Relaxed point defects in HgZn2S3 (Fdd2)

Each is one defect in a periodic cell, named by the atoms that it adds and removes. Nearby atoms may have rearranged, and its site needn't be the most stable one. Unless it was free, the lattice is the bulk crystal's, which may come from another functional.

S in place of one Hg atom (Hg11S37Zn24, charge +2), relaxed in r2SCAN:
72
Lattice="0 0 11.0565 -11.82 0 5.5283 0 -11.825 5.5283" pbc="T T T"
Hg -2.027 -1.894 2.779
S -1.847 -4.034 4.162
S -5.88 -0.209 4.258
S -0.254 -8 5.481
Hg -4.025 -4.004 5.526
Zn -7.854 -0.035 5.532
Zn -4.034 -7.943 5.654
S -0.236 -9.678 6.636
S -3.862 -9.907 6.845
S -7.999 -1.969 6.81
S -0.128 -1.945 6.815
S -11.696 -1.786 6.902
S -3.794 -1.845 6.869
S -3.948 -6.087 7.018
S -7.87 -5.695 7.011
S -0.032 -5.718 7.014
Zn -2.121 -9.752 8.336
Zn -9.832 -5.912 8.305
Zn -5.916 -5.885 8.285
Zn -1.984 -5.885 8.302
Zn -1.967 -2.051 8.268
Zn -9.822 -2.009 8.257
Hg -5.918 -1.924 8.303
Hg -5.982 -9.959 8.363
S -9.65 -7.887 9.531
S -6.051 -7.765 9.648
S -1.831 -7.837 9.584
S -2.098 -3.958 9.605
S -9.982 -3.948 9.571
S -1.938 -11.592 9.731
S -5.764 -4.055 9.685
S -9.841 -0.18 9.729
S -1.98 -0.226 9.788
Zn -3.911 -11.804 11.031
Zn -0.01 -7.91 11.047
Hg -3.929 -7.743 11.04
Zn -11.796 -3.906 11.047
Zn -11.793 -0.011 11.024
Zn -7.86 -0.027 11.024
Zn -7.887 -7.909 11.063
Hg -7.913 -4.035 11.071
Hg -0.024 -3.985 11.086
Zn -3.92 -3.912 11.077
Zn -3.983 -0.027 11.063
S -7.704 -9.883 12.326
S -4.042 -9.917 12.402
S -4.081 -1.957 12.358
S -7.758 -1.865 12.408
S -7.875 -6.115 12.551
S -3.868 -5.737 12.589
Hg -1.905 -10.207 13.639
Zn -5.874 -9.826 13.822
Zn -9.859 -5.897 13.769
Zn -5.888 -5.904 13.807
Zn -1.879 -5.817 13.804
Zn -5.92 -2.002 13.809
Hg -9.867 -1.881 13.821
Hg -9.534 -9.861 14.017
S -5.701 -7.861 15.105
S -6.066 -3.962 15.09
S -9.974 -7.731 15.188
S -9.75 -4.044 15.162
S -5.912 -11.64 15.277
S -1.954 -7.901 15.352
Zn -11.788 -0.079 16.436
Hg -7.798 -7.759 16.621
Zn -7.892 -3.91 16.555
S -11.651 -9.867 17.847
S -8.005 -9.962 17.884
S -11.806 -6.109 18.068
Zn -9.816 -9.814 19.31
S -9.827 -11.602 20.824

S in place of one Hg atom (Hg11S37Zn24, charge +1, atomic moments summing to 0.7 μB), loosely relaxed in r2SCAN:
72
Lattice="0 0 11.0565 -11.82 0 5.5283 0 -11.825 5.5283" pbc="T T T"
Hg -2.011 -1.911 2.782
S -1.825 -4.055 4.159
S -5.896 -0.21 4.248
S -0.395 -8.14 5.508
Hg -3.997 -4.033 5.526
Zn -7.854 -3.889 5.52
Zn -7.877 -0.021 5.512
Zn -4.033 -7.945 5.639
S -0.3 -9.83 6.678
S -7.991 -1.943 6.819
S -0.129 -1.907 6.802
S -3.885 -9.911 6.855
S -3.802 -1.864 6.866
S -11.696 -1.8 6.885
S -3.917 -6.098 7.019
S -7.845 -5.683 7.014
Zn -9.83 -1.999 8.249
Zn -2.094 -9.76 8.314
Zn -9.813 -5.911 8.324
Zn -5.885 -5.893 8.278
Zn -1.905 -5.88 8.265
Zn -1.964 -2.055 8.261
Hg -5.91 -1.922 8.318
Hg -5.987 -9.946 8.358
S -9.634 -7.842 9.547
S -1.814 -7.835 9.566
S -2.099 -3.966 9.601
S -9.981 -3.925 9.565
S -1.961 -11.598 9.732
S -6.011 -7.76 9.652
S -5.753 -4.063 9.69
S -9.85 -0.165 9.721
S -1.991 -0.244 9.768
Zn -3.929 -11.823 11.03
Zn -7.878 -7.874 11.029
Hg -3.893 -7.745 11.033
Zn -7.869 -0.023 11.026
Zn -0.015 -7.907 11.051
Hg -7.92 -4.04 11.063
Hg -0.021 -4.004 11.076
Zn -11.783 -3.892 11.072
Zn -3.906 -3.917 11.085
Zn -3.971 -0.021 11.059
S -7.712 -9.863 12.303
S -4.061 -9.934 12.387
S -4.078 -1.955 12.36
S -7.764 -1.866 12.401
S -7.86 -6.103 12.555
S -3.859 -5.744 12.599
S -11.784 -5.645 12.56
Hg -1.913 -10.177 13.652
Zn -5.887 -9.819 13.81
Zn -9.848 -5.867 13.786
Zn -5.884 -5.906 13.81
Zn -1.875 -5.877 13.837
Zn -5.924 -2.003 13.802
Hg -9.885 -1.884 13.827
Hg -9.557 -9.843 13.989
S -5.733 -7.862 15.109
S -6.044 -3.957 15.091
S -9.984 -7.724 15.187
S -9.711 -4.025 15.198
S -5.915 -11.632 15.28
S -2.068 -7.977 15.304
Zn -11.807 -11.801 16.548
Zn -11.806 -0.045 16.453
Hg -7.823 -7.752 16.627
S -8.016 -9.959 17.884
S -11.643 -9.855 17.856
S -11.797 -6.112 18.079
Zn -9.807 -9.755 19.344
S -9.842 -11.592 20.81

S in place of one Zn atom (Hg12S37Zn23, charge +2), loosely relaxed in r2SCAN:
72
Lattice="0 0 11.0565 -11.82 0 5.5283 0 -11.825 5.5283" pbc="T T T"
Hg -2.267 -1.912 2.927
S -1.821 -4.067 4.111
S -5.821 -0.217 4.217
Hg -4 -4.067 5.511
Zn -7.86 -3.895 5.533
Zn -3.921 -0.002 5.544
S -3.805 -9.895 6.802
S -0.139 -1.953 6.842
S -8.008 -1.932 6.808
S -3.836 -1.898 6.849
S -0.059 -10.122 6.89
S -11.739 -1.678 6.884
S -3.957 -6.126 6.991
S -7.861 -5.7 6.997
Zn -1.998 -5.95 8.248
Zn -2.007 -2.051 8.24
Hg -5.893 -9.94 8.327
Zn -2.077 -9.877 8.324
Zn -9.819 -5.878 8.259
Zn -5.905 -5.908 8.27
Zn -9.74 -1.945 8.327
Hg -5.917 -1.882 8.335
S -1.802 -7.908 9.534
S -10.009 -3.917 9.532
S -9.673 -7.833 9.567
S -6.017 -7.771 9.638
S -5.795 -4.051 9.647
S -2.148 -3.99 9.554
S -2.214 -0.266 9.721
S -1.947 -11.647 9.798
S -9.863 -0.174 9.8
Hg -0.048 -4.292 10.838
Hg -11.781 -7.549 10.855
Zn -7.844 -7.887 11.044
Zn -3.963 -3.943 11.047
Zn -7.726 -11.823 11.058
Zn -0.015 -7.953 11.07
Hg -3.895 -7.814 11.052
Hg -7.925 -4.015 11.055
Zn -11.801 -3.875 11.05
Zn -4.086 -0.013 11.057
S -11.812 -11.814 11.277
S -7.7 -9.853 12.318
S -4.12 -1.976 12.322
S -4.038 -9.96 12.414
S -7.79 -1.867 12.415
S -7.885 -6.092 12.524
S -3.932 -5.735 12.526
S -0.01 -6.118 12.553
S -11.802 -5.701 12.552
Zn -5.882 -9.798 13.804
Zn -9.815 -5.889 13.804
Zn -5.909 -5.915 13.797
Zn -1.997 -5.937 13.795
Zn -5.946 -2.028 13.801
Hg -1.927 -10.02 13.869
Hg -9.904 -1.821 13.863
Hg -9.551 -9.902 13.986
S -5.762 -7.857 15.097
S -6.062 -3.969 15.093
S -9.997 -7.752 15.181
S -2.109 -7.816 15.169
S -9.709 -4.009 15.181
S -5.999 -11.608 15.282
Zn -11.813 -11.823 16.631
Zn -7.898 -11.822 16.609
Zn -3.956 -7.931 16.581
Hg -7.817 -7.768 16.588
S -11.684 -9.877 17.91
S -7.995 -9.931 17.924
Zn -9.823 -9.775 19.318
S -9.613 -11.573 20.789

S in place of one Zn atom (Hg12S37Zn23, charge +1, atomic moments summing to 0.7 μB), loosely relaxed in r2SCAN:
72
Lattice="0 0 11.0565 -11.82 0 5.5283 0 -11.825 5.5283" pbc="T T T"
Hg -2.262 -1.92 2.924
S -1.842 -4.089 4.127
S -5.834 -0.214 4.213
Hg -4.027 -4.097 5.499
Zn -7.878 -3.873 5.527
Zn -3.944 -0.008 5.549
S -3.788 -9.914 6.794
S -0.159 -1.969 6.807
S -8.027 -1.912 6.793
S -3.87 -1.933 6.815
S -3.956 -6.152 6.988
S -7.86 -5.68 6.997
S -0.04 -10.056 7.073
S -11.768 -1.745 7.066
Zn -2.042 -2.052 8.206
Hg -5.883 -9.958 8.305
Zn -2.061 -9.868 8.336
Zn -9.819 -5.879 8.267
Zn -5.904 -5.912 8.269
Zn -2 -5.947 8.259
Zn -9.751 -1.949 8.338
Hg -5.936 -1.871 8.31
S -1.824 -7.888 9.555
S -9.673 -7.84 9.556
S -6.026 -7.781 9.625
S -5.787 -4.047 9.631
S -2.149 -3.985 9.55
S -9.993 -3.932 9.551
S -2.201 -0.297 9.657
S -1.977 -11.646 9.821
S -9.835 -0.174 9.827
Hg -11.776 -7.61 10.874
Hg -0.048 -4.234 10.856
Zn -7.786 -11.806 11
Zn -7.848 -7.902 11.04
Zn -11.807 -3.902 11.042
Zn -3.965 -3.925 11.043
Zn -4.032 -0.024 11.003
Zn -0.015 -7.921 11.058
Hg -3.918 -7.818 11.061
Hg -7.905 -4.015 11.061
S -11.813 -11.813 11.53
S -7.699 -9.858 12.315
S -4.124 -1.968 12.319
S -4.034 -9.957 12.41
S -7.787 -1.874 12.407
S -7.888 -6.104 12.524
S -3.934 -5.725 12.524
S -0.01 -6.092 12.553
S -11.806 -5.727 12.55
Zn -5.876 -9.809 13.789
Zn -9.82 -5.879 13.81
Zn -5.911 -5.915 13.795
Zn -1.997 -5.941 13.8
Zn -5.951 -2.018 13.792
Hg -9.94 -1.773 13.849
Hg -1.887 -10.067 13.859
Hg -9.55 -9.897 13.989
S -5.738 -7.861 15.08
S -6.083 -3.968 15.079
S -2.092 -7.84 15.152
S -9.981 -7.73 15.193
S -9.721 -3.983 15.164
S -5.982 -11.612 15.27
Zn -11.816 -11.816 16.613
Zn -7.866 -11.821 16.611
Zn -3.932 -7.96 16.572
Hg -7.791 -7.733 16.566
S -11.665 -9.852 17.877
S -7.956 -9.895 17.877
Zn -9.782 -9.778 19.272
S -9.616 -11.544 20.709

Hg in place of one S atom (Hg13S35Zn24, charge +2), relaxed in r2SCAN:
72
Lattice="0 0 11.0565 -11.82 0 5.5283 0 -11.825 5.5283" pbc="T T T"
Hg -2.348 -1.924 3.023
S -1.824 -4.074 4.124
S -5.908 -0.207 4.25
Zn -7.851 -3.92 5.543
Zn -0.001 -0.018 5.507
Hg -4.01 -4.062 5.557
S -3.822 -9.871 6.821
S -0.147 -1.955 6.797
S -8.017 -1.941 6.813
S -0.119 -9.933 6.91
Hg -11.68 -1.884 6.857
S -3.807 -1.874 6.863
S -3.952 -6.127 7.003
S -7.866 -5.717 7.006
Hg -5.885 -9.937 8.337
Zn -2.007 -9.796 8.262
Zn -9.81 -5.939 8.281
Zn -5.906 -5.92 8.269
Zn -1.996 -5.942 8.266
Zn -1.963 -1.995 8.255
Hg -5.883 -1.863 8.328
Zn -9.449 -2.061 8.573
S -9.716 -7.874 9.583
S -1.831 -7.87 9.585
S -6.036 -7.768 9.648
S -9.966 -4.004 9.612
S -5.785 -4.044 9.634
S -2.148 -3.95 9.558
S -1.976 -11.612 9.76
S -9.832 -0.17 9.77
S -1.996 -0.2 9.766
Hg -0.056 -4.452 10.794
Zn -7.876 -7.922 11.031
Zn -7.861 -11.794 11.064
Zn -3.96 -11.811 11.06
Zn -0.007 -7.988 11.054
Hg -3.918 -7.784 11.051
Hg -11.779 -7.724 11.066
Hg -7.845 -4.077 11.132
Zn -11.806 -3.911 11.067
Zn -3.967 -3.924 11.056
S -7.721 -9.863 12.337
S -4.107 -1.945 12.326
S -4.066 -9.949 12.4
S -7.76 -1.863 12.393
S -3.937 -5.711 12.539
S -0.005 -6.17 12.574
S -7.893 -6.143 12.555
S -11.811 -5.691 12.576
Hg -9.76 -9.888 13.813
Hg -1.962 -9.895 13.783
Zn -5.894 -9.807 13.807
Zn -9.833 -5.922 13.826
Zn -5.91 -5.926 13.811
Zn -2.001 -5.944 13.803
Zn -5.95 -2.003 13.821
Hg -9.891 -1.874 13.769
S -5.766 -7.866 15.101
S -6.055 -3.963 15.097
S -9.983 -7.774 15.202
S -2.093 -7.786 15.196
S -9.707 -4.012 15.188
S -5.924 -11.613 15.295
Zn -0.052 -11.416 16.279
Zn -7.856 -11.794 16.591
Zn -3.971 -11.793 16.593
Zn -3.955 -7.931 16.572
Hg -7.826 -7.797 16.587
S -11.678 -9.92 17.878
S -7.991 -9.944 17.946
Zn -9.828 -9.803 19.316
S -9.84 -11.633 20.811

Hg in place of one S atom (Hg13S35Zn24, charge -2), loosely relaxed in r2SCAN:
72
Lattice="0 0 11.0565 -11.82 0 5.5283 0 -11.825 5.5283" pbc="T T T"
Hg -0.657 -1.839 2.909
S -1.884 -4.108 4.192
S -5.922 -0.212 4.242
Zn -0.033 -3.954 5.519
Zn -0.024 -0.028 5.49
Hg -3.947 -4.043 5.569
S -3.8 -9.911 6.821
S -0.12 -1.971 6.798
S -8.113 -1.926 6.836
S -3.874 -1.815 6.84
S -0.115 -9.961 6.865
S -4.016 -6.197 6.981
S -7.869 -5.686 7.001
Zn -2.006 -5.936 8.222
Zn -1.997 -2.012 8.208
Zn -1.98 -9.859 8.3
Zn -9.841 -5.933 8.291
Zn -5.925 -5.904 8.276
Hg -5.968 -1.919 8.281
Hg -5.841 -9.936 8.359
Zn -9.902 -1.964 8.44
S -2.323 -3.978 9.31
S -1.821 -7.871 9.543
S -9.657 -7.855 9.615
S -9.952 -4.016 9.63
S -6.02 -7.76 9.669
S -5.846 -4.049 9.664
S -1.977 -0.172 9.699
S -1.998 -11.629 9.762
S -9.737 -0.129 9.88
Zn -7.905 -11.807 11.022
Zn -3.935 -11.803 10.992
Hg -11.777 -7.757 11.032
Zn -3.95 -3.797 11.012
Zn -7.848 -7.919 11.081
Hg -3.859 -7.729 11.067
Hg -7.918 -4.037 11.13
Zn -3.913 -0.083 11.102
Hg -1.197 -3.923 11.93
S -7.721 -9.885 12.349
S -4.077 -9.929 12.365
S -3.97 -1.948 12.412
S -7.728 -1.846 12.431
S -3.934 -5.692 12.544
S -7.887 -6.131 12.586
S -11.797 -5.741 12.551
Hg -1.926 -9.929 13.727
Hg -9.812 -9.995 13.812
Zn -5.879 -9.835 13.804
Zn -5.888 -5.884 13.818
Zn -5.819 -2.007 13.755
Zn -1.926 -5.966 13.882
Zn -9.863 -5.903 13.859
Hg -9.866 -1.979 13.852
S -5.758 -7.87 15.066
S -9.97 -7.819 15.147
S -6.043 -3.94 15.115
S -2.119 -7.865 15.199
S -5.86 -11.641 15.286
S -9.799 -4.097 15.254
Hg -7.837 -7.699 16.527
Zn -7.906 -3.895 16.523
Zn -7.768 -11.781 16.622
Zn -3.972 -7.987 16.57
Zn -11.81 -7.941 16.552
Hg -11.125 -2.079 16.797
S -11.644 -9.915 17.831
S -7.894 -9.853 17.887
S -11.777 -6.363 18.187
Zn -9.765 -9.682 19.208
S -9.738 -11.475 20.631
Zn -11.778 -11.54 21.811

Hg in place of one S atom (Hg13S35Zn24, charge +1, atomic moments summing to 0.6 μB), relaxed in r2SCAN:
72
Lattice="0 0 11.0565 -11.82 0 5.5283 0 -11.825 5.5283" pbc="T T T"
Hg -2.352 -1.925 3.006
S -1.821 -4.081 4.105
S -5.906 -0.219 4.24
Hg -3.989 -4.075 5.553
S -3.824 -9.878 6.821
S -8.011 -1.963 6.79
S -0.137 -1.959 6.803
S -0.125 -9.845 6.898
S -3.801 -1.869 6.852
Hg -11.678 -1.694 6.941
S -3.955 -6.141 7.004
S -7.866 -5.716 6.999
Hg -5.887 -9.94 8.337
Zn -2.004 -9.801 8.261
Zn -9.833 -5.962 8.256
Zn -5.912 -5.923 8.265
Zn -1.978 -5.931 8.276
Zn -1.964 -2.043 8.265
Hg -5.883 -1.881 8.307
Zn -9.464 -2.046 8.538
S -2.153 -3.983 9.531
S -9.698 -7.882 9.585
S -1.833 -7.878 9.575
S -6.026 -7.773 9.648
S -9.972 -4.003 9.577
S -5.81 -4.049 9.632
S -1.972 -11.614 9.766
S -9.805 -0.173 9.787
S -1.967 -0.21 9.759
Zn -7.876 -11.809 11.046
Zn 0 -7.991 11.03
Zn -7.867 -7.928 11.036
Hg -11.78 -7.677 11.034
Zn -11.803 -3.892 11.048
Zn -3.948 -3.932 11.002
Zn -11.806 -0.036 11.044
Zn -3.96 -11.804 11.059
Hg -3.903 -7.775 11.053
Hg -7.876 -4.076 11.122
Hg -0.108 -4.115 11.186
S -7.721 -9.881 12.332
S -4.106 -1.954 12.302
S -4.062 -9.945 12.405
S -7.774 -1.865 12.398
S -7.893 -6.146 12.55
S -3.938 -5.702 12.527
S -0.007 -6.281 12.593
S -11.81 -5.672 12.555
Hg -9.781 -9.925 13.796
Hg -1.937 -9.905 13.787
Zn -5.897 -9.814 13.808
Zn -1.985 -5.96 13.776
Zn -9.85 -5.918 13.826
Zn -5.906 -5.926 13.798
Hg -9.894 -1.966 13.834
Zn -5.949 -2.017 13.798
S -5.773 -7.868 15.097
S -6.037 -3.969 15.091
S -9.979 -7.797 15.173
S -2.111 -7.791 15.188
S -9.74 -4.069 15.198
S -5.912 -11.625 15.292
Zn -0.035 -11.419 16.35
Zn -7.88 -3.942 16.543
Zn -7.842 -11.794 16.605
Zn -3.94 -11.794 16.576
Zn -3.959 -7.935 16.57
Hg -7.848 -7.784 16.575
S -11.67 -9.934 17.862
S -7.988 -9.935 17.945
Zn -9.834 -9.812 19.315
S -9.848 -11.64 20.799

Hg in place of one S atom (Hg13S35Zn24, charge -1, atomic moments summing to 0.7 μB), loosely relaxed in r2SCAN:
72
Lattice="0 0 11.0565 -11.82 0 5.5283 0 -11.825 5.5283" pbc="T T T"
Hg -0.849 -1.98 2.716
S -1.904 -4.103 4.172
S -5.904 -0.225 4.253
Zn -0.081 -3.94 5.545
Zn -3.902 -0.033 5.464
Zn -0.036 -0.007 5.513
Hg -3.975 -4.037 5.554
S -3.802 -9.922 6.833
S -0.119 -1.959 6.825
S -8.149 -1.914 6.847
S -0.111 -9.933 6.884
S -3.851 -1.854 6.891
S -4.006 -6.157 7.011
S -7.878 -5.665 7.003
Zn -1.982 -9.881 8.315
Zn -9.837 -5.887 8.295
Zn -5.937 -5.897 8.293
Zn -2.012 -5.95 8.257
Zn -1.969 -2 8.256
Hg -5.998 -1.892 8.276
Hg -5.861 -9.968 8.35
Zn -10.013 -1.976 8.434
S -2.296 -3.978 9.444
S -1.845 -7.883 9.564
S -9.679 -7.816 9.602
S -10.005 -3.988 9.64
S -1.967 -11.681 9.747
S -6.035 -7.774 9.651
S -5.849 -4.033 9.666
S -1.968 -0.167 9.727
S -9.797 -0.153 9.848
Zn -7.893 -11.793 11.02
Zn -0.019 -7.969 11.013
Zn -7.855 -7.912 11.066
Hg -3.908 -7.767 11.081
Hg -11.78 -7.734 11.059
Hg -7.941 -4.022 11.123
Zn -4.012 -3.812 11.073
Zn -3.912 -0.093 11.118
Hg -0.792 -4.16 11.566
S -4.079 -9.97 12.361
S -7.718 -9.874 12.351
S -3.863 -1.967 12.448
S -7.677 -1.841 12.43
S -3.919 -5.7 12.54
S -7.868 -6.121 12.564
S -11.816 -5.72 12.579
S -0.016 -6.336 12.672
Hg -1.955 -9.924 13.746
Hg -9.792 -9.97 13.821
Zn -5.876 -9.833 13.814
Zn -9.838 -5.924 13.831
Zn -5.881 -5.887 13.82
Hg -9.825 -1.961 13.829
Zn -5.757 -2.008 13.767
Zn -2.003 -5.979 13.93
S -5.743 -7.863 15.08
S -6.049 -3.939 15.109
S -2.125 -7.868 15.236
S -9.98 -7.804 15.169
S -9.779 -4.108 15.215
S -5.867 -11.641 15.299
Hg -7.822 -7.688 16.531
Zn -7.911 -3.878 16.526
Zn -7.805 -11.797 16.597
Zn -3.975 -7.976 16.614
Hg -11.013 -1.958 16.777
S -11.658 -9.892 17.857
S -7.901 -9.86 17.859
Zn -9.75 -9.644 19.193
S -9.721 -11.436 20.615
Zn -11.774 -11.435 21.779

Zn in place of one S atom (Hg12S35Zn25, charge +2), loosely relaxed in r2SCAN:
72
Lattice="0 0 11.0565 -11.82 0 5.5283 0 -11.825 5.5283" pbc="T T T"
Hg -1.234 -2.289 2.083
Zn -0.046 -0.168 2.683
S -1.86 -4.015 4.04
S -5.92 -0.244 4.236
Hg -3.97 -4.025 5.431
Zn -7.898 -3.908 5.541
Zn -0.096 -3.905 5.504
Zn -3.952 -0.082 5.486
Zn -7.881 -0.029 5.513
S -3.833 -9.901 6.828
S -0.155 -1.963 6.827
S -8.112 -1.949 6.833
S -3.839 -1.907 6.874
S -0.105 -10.021 6.966
S -3.956 -6.092 6.975
S -7.867 -5.709 7.013
S -0.012 -5.672 7.069
Zn -2.088 -9.759 8.348
Zn -9.81 -5.942 8.281
Zn -5.89 -5.907 8.265
Zn -2.031 -5.902 8.285
Zn -1.993 -2.024 8.261
Hg -5.951 -1.909 8.299
Hg -5.889 -9.964 8.351
Zn -9.691 -2.101 8.469
S -9.698 -7.89 9.604
S -6.042 -7.775 9.631
S -1.843 -7.827 9.602
S -10.019 -4.02 9.625
S -2.183 -3.943 9.597
S -1.933 -11.658 9.722
S -5.804 -4.055 9.654
S -9.954 -0.153 9.705
S -2.021 -0.232 9.771
Hg -11.8 -7.49 10.896
Hg -0.122 -4.277 10.947
Zn -7.849 -7.901 11.054
Zn -0.049 -7.934 11.099
Hg -3.945 -7.781 11.082
Hg -7.894 -4.079 11.092
Zn -4.017 -3.882 11.112
Zn -3.976 -0.079 11.136
Zn -0.095 -11.797 11.173
S -4.062 -10.001 12.347
S -7.666 -9.899 12.301
S -3.921 -1.989 12.439
S -7.711 -1.876 12.389
S -7.93 -6.132 12.575
S -0.024 -6.136 12.616
S -3.963 -5.731 12.559
Hg -9.852 -1.914 13.742
Hg -2.003 -9.98 13.783
Zn -5.848 -9.838 13.814
Hg -9.595 -9.636 13.793
Zn -5.935 -5.93 13.823
Zn -5.82 -2.048 13.797
Zn -9.86 -5.87 13.867
Zn -2.034 -5.95 13.87
S -5.759 -7.889 15.099
S -6.104 -3.976 15.104
S -2.117 -7.854 15.203
S -9.783 -3.986 15.243
S -5.912 -11.649 15.296
S -9.995 -7.715 15.272
Zn -0.078 -11.486 16.271
Zn -7.796 -11.812 16.619
Zn -3.967 -7.941 16.613
Hg -7.774 -7.791 16.624
S -8.016 -9.958 17.937
S -11.683 -9.862 17.931
Zn -9.831 -9.833 19.347
S -9.864 -11.668 20.817

Zn in place of one S atom (Hg12S35Zn25, charge +4), loosely relaxed in r2SCAN:
72
Lattice="0 0 11.0565 -11.82 0 5.5283 0 -11.825 5.5283" pbc="T T T"
Hg -2.429 -2.048 3.01
S -1.81 -4.115 4.135
S -5.952 -0.249 4.207
Hg -4.04 -4.112 5.508
Zn -7.853 -3.954 5.542
Zn -7.91 -0.061 5.503
Zn -4.138 -0.032 5.612
S -3.892 -9.888 6.787
S -8.056 -1.982 6.809
S -3.802 -1.92 6.831
S -0.104 -9.943 6.876
S -0.155 -2.037 6.871
S -3.96 -6.149 6.983
S -7.852 -5.725 7.015
Zn -2.132 -9.69 8.194
Zn -9.811 -5.964 8.229
Zn -2.024 -5.933 8.247
Zn -5.891 -5.919 8.267
Zn -1.998 -2.057 8.274
Hg -5.898 -1.938 8.285
Hg -5.926 -9.944 8.36
Zn -9.4 -2.144 8.604
S -9.684 -7.896 9.552
S -1.848 -7.872 9.564
S -6.02 -7.775 9.626
S -9.995 -4.059 9.596
S -5.78 -4.063 9.641
S -2.162 -3.985 9.578
S -1.872 -11.658 9.687
S -9.904 -0.212 9.738
S -1.998 -0.273 9.79
Hg -11.755 -7.46 10.846
Hg -0.072 -4.485 10.779
Zn -7.847 -7.906 10.996
Hg -3.93 -7.746 11.043
Zn -0.078 -8.009 11.076
Hg -7.857 -4.13 11.08
Zn -3.97 -3.956 11.07
Zn -11.801 -3.922 11.072
Zn -11.806 -0.088 11.282
S -7.618 -9.919 12.239
S -4.139 -1.961 12.314
S -7.804 -1.893 12.338
S -4.019 -9.952 12.353
S -7.911 -6.167 12.548
S -0.023 -6.189 12.567
S -11.813 -5.703 12.591
S -3.942 -5.728 12.557
Hg -9.402 -9.413 13.745
Hg -1.981 -9.987 13.825
Zn -5.821 -9.827 13.788
Zn -2.009 -5.974 13.799
Zn -9.824 -5.873 13.827
Zn -5.927 -5.937 13.796
Zn -6 -2.058 13.776
Hg -9.868 -1.917 13.8
Zn -11.676 -11.387 14.073
S -5.758 -7.889 15.062
S -6.083 -3.987 15.078
S -5.887 -11.654 15.236
S -2.095 -7.84 15.186
S -9.724 -4.014 15.223
S -10 -7.695 15.294
Zn -0.061 -11.396 16.184
Zn -3.967 -11.823 16.585
Zn -3.968 -7.937 16.555
Hg -7.727 -7.779 16.623
Zn -7.677 -11.793 16.651
S -11.689 -9.916 17.912
S -8.005 -9.947 17.909
Zn -9.817 -9.83 19.308
S -9.853 -11.653 20.789

Zn in place of one S atom (Hg12S35Zn25, charge -2), loosely relaxed in r2SCAN:
72
Lattice="0 0 11.0565 -11.82 0 5.5283 0 -11.825 5.5283" pbc="T T T"
Hg -0.763 -1.84 2.986
S -1.886 -4.07 4.111
S -5.938 -0.247 4.261
Hg -0.014 -7.703 5.505
Hg -3.954 -4.027 5.506
Zn -0.079 -3.956 5.535
Zn -3.962 -0.027 5.515
Zn -0.056 -0.021 5.527
Zn -11.301 -1.832 6.263
S -3.831 -9.917 6.82
S -0.168 -9.867 6.842
S -0.169 -1.974 6.813
S -8.268 -1.935 6.819
S -3.895 -1.87 6.91
S -4.019 -6.14 6.995
S -7.91 -5.681 7.006
S -0.02 -5.706 7.056
Hg -6.086 -1.9 8.245
Zn -2.001 -9.853 8.287
Zn -9.891 -5.941 8.28
Zn -5.946 -5.882 8.285
Zn -2.041 -5.887 8.282
Zn -2.006 -2.038 8.3
Hg -5.859 -9.981 8.368
Zn -9.962 -2.003 8.543
S -1.875 -7.868 9.547
S -2.175 -3.983 9.535
S -9.706 -7.862 9.601
S -6.049 -7.771 9.634
S -9.978 -4.049 9.671
S -5.811 -4.019 9.661
S -1.974 -0.152 9.712
S -2.033 -11.612 9.79
S -9.774 -0.127 9.898
Zn -7.951 -11.816 11.004
Zn -0.04 -8.013 10.989
Zn -7.875 -7.942 11.04
Hg -3.918 -7.744 11.076
Hg -7.887 -4.028 11.146
Zn -3.916 -3.786 11.052
Zn -3.904 -0.093 11.087
Hg -0.17 -4.11 11.538
S -7.769 -9.897 12.343
S -4.134 -9.943 12.365
S -3.879 -1.946 12.442
S -7.728 -1.844 12.446
S -7.87 -6.16 12.547
S -3.947 -5.675 12.527
S -0.057 -6.441 12.665
Zn -5.789 -2.012 13.735
Hg -9.888 -10.014 13.779
Hg -1.993 -9.919 13.772
Zn -5.931 -9.828 13.813
Zn -9.844 -5.933 13.804
Zn -5.898 -5.882 13.82
Zn -2.009 -5.944 13.849
Hg -9.919 -1.933 13.9
S -5.781 -7.861 15.083
S -10.003 -7.82 15.145
S -9.758 -4.099 15.13
S -6.075 -3.934 15.117
S -2.175 -7.818 15.201
S -5.89 -11.652 15.283
Hg -7.874 -7.72 16.533
Zn -7.97 -3.898 16.522
Zn -7.787 -11.789 16.633
Zn -3.996 -7.966 16.605
S -11.693 -9.922 17.857
S -7.924 -9.864 17.902
Zn -9.809 -9.713 19.216
S -9.781 -11.499 20.64
Zn -11.767 -11.627 21.95
